Relaxed surfaces of ScSi (I41/amd)

Miller indices refer to the conventional cell with roughly a = 3.8 Å, c = 19.9 Å. A slab's termination, or an adsorbate's site, needn't be the most stable one. Unless it was free, the lattice is the bulk crystal's, which may come from another functional.

A (001) slab (8 Sc and 8 Si atoms), relaxed in r2SCAN:
16
Lattice="3.8093 0 0 0 3.8093 0 0 0 32.6087" pbc="T T F"
Sc 0 0.952 7.559
Si 1.905 2.857 8.007
Si 0 2.857 9.653
Sc 1.905 0.952 10.229
Sc 0 2.857 12.416
Si 1.905 0.952 13.043
Si 1.905 2.857 14.594
Sc 0 0.952 15.229
Sc 1.905 2.857 17.379
Si 0 0.952 18.015
Si 1.905 0.952 19.566
Sc 0 2.857 20.193
Sc 1.905 0.952 22.379
Si 0 2.857 22.956
Si 0 0.952 24.602
Sc 1.905 2.857 25.05

A (112) slab (16 Sc and 16 Si atoms), relaxed in r2SCAN:
32
Lattice="5.3872 0 0 0 10.2951 0 0 0 23.5909" pbc="T T F"
Si 4.693 0.877 7.406
Si 3.388 6.024 7.406
Sc 2.033 1.488 7.685
Sc 0.661 6.635 7.685
Sc 4.685 3.587 8.204
Si 1.976 4.252 8.215
Sc 3.395 8.735 8.204
Si 0.718 9.4 8.215
Si 2.037 0.219 10.082
Si 0.656 5.366 10.082
Sc 4.75 0.827 10.196
Sc 3.331 5.975 10.196
Sc 2.03 2.917 10.751
Sc 0.664 8.065 10.751
Si 4.719 3.523 10.942
Si 3.362 8.67 10.942
Si 3.362 4.658 12.648
Si 4.719 9.806 12.648
Sc 2.03 0.116 12.839
Sc 0.664 5.264 12.839
Sc 4.75 2.206 13.395
Sc 3.331 7.354 13.395
Si 2.037 2.814 13.509
Si 0.656 7.962 13.509
Si 0.718 3.929 15.376
Sc 3.395 4.594 15.387
Si 1.976 9.076 15.376
Sc 4.685 9.741 15.387
Sc 2.033 1.546 15.906
Sc 0.661 6.693 15.906
Si 4.693 2.156 16.184
Si 3.388 7.304 16.184

A (110) slab (16 Sc and 16 Si atoms), relaxed in r2SCAN:
32
Lattice="5.3872 0 0 -2.6936 9.9365 0 0 0 24.3276" pbc="T T F"
Si 3.395 5.716 7.429
Si 0.645 9.189 7.429
Sc 0.683 6.423 7.561
Sc -2.03 8.481 7.561
Si 4.759 0.757 8.649
Si 1.975 4.211 8.649
Sc 2.06 1.354 8.803
Sc -0.713 3.614 8.803
Si 0.667 5.753 10.191
Sc 3.346 6.383 10.157
Sc 0.694 8.522 10.157
Si -2.013 9.152 10.191
Sc 4.715 1.399 11.438
Sc 2.019 3.569 11.438
Si 2.024 0.78 11.474
Si -0.677 4.188 11.474
Si 3.371 5.748 12.854
Sc 0.675 6.367 12.889
Sc -2.022 8.537 12.889
Si 0.67 9.157 12.854
Si 4.707 0.784 14.137
Si 2.027 4.184 14.137
Sc 2 1.415 14.17
Sc -0.653 3.554 14.17
Sc 3.407 6.323 15.524
Sc 0.633 8.582 15.524
Si 0.719 5.725 15.679
Si -2.065 9.179 15.679
Sc 4.724 1.455 16.767
Sc 2.01 3.513 16.767
Si 2.048 0.747 16.899
Si -0.702 4.221 16.899

A (114) slab (20 Sc and 20 Si atoms), relaxed in r2SCAN:
40
Lattice="5.3872 0 0 2.6936 11.3029 0 0 0 25.996" pbc="T T F"
Si 4.743 1.032 7.393
Sc 6.193 9.903 7.666
Sc 2.078 1.556 7.831
Si 3.503 10.451 7.795
Si 3.329 5.984 8.561
Sc 4.663 3.452 8.82
Si 1.956 4.073 8.989
Sc 5.982 6.491 9.02
Sc 3.326 8.475 9.842
Si 4.753 11.037 9.851
Sc 4.769 0.291 10.11
Si 6.045 8.983 10.186
Si 6.019 4.718 11.053
Sc 2.019 2.184 11.159
Sc 3.313 5.286 11.289
Si 4.698 2.722 11.459
Si 7.409 9.751 12.163
Sc 6.034 7.188 12.31
Sc 4.717 10.284 12.474
Si 3.339 7.745 12.598
Si 3.339 3.432 13.398
Sc 4.717 0.893 13.522
Sc 6.034 3.989 13.686
Si 2.022 1.426 13.833
Si 4.698 8.455 14.537
Sc 3.313 5.891 14.707
Sc 7.406 8.993 14.837
Si 6.019 6.459 14.943
Si 0.658 2.194 15.81
Sc 4.769 10.886 15.886
Si 4.753 0.14 16.145
Sc 3.326 2.702 16.154
Sc 5.982 4.686 16.976
Si 1.956 7.104 17.007
Sc 4.663 7.725 17.176
Si 3.329 5.193 17.435
Si 3.503 0.726 18.201
Sc 7.465 9.621 18.165
Sc 0.805 1.274 18.33
Si 4.743 10.145 18.603
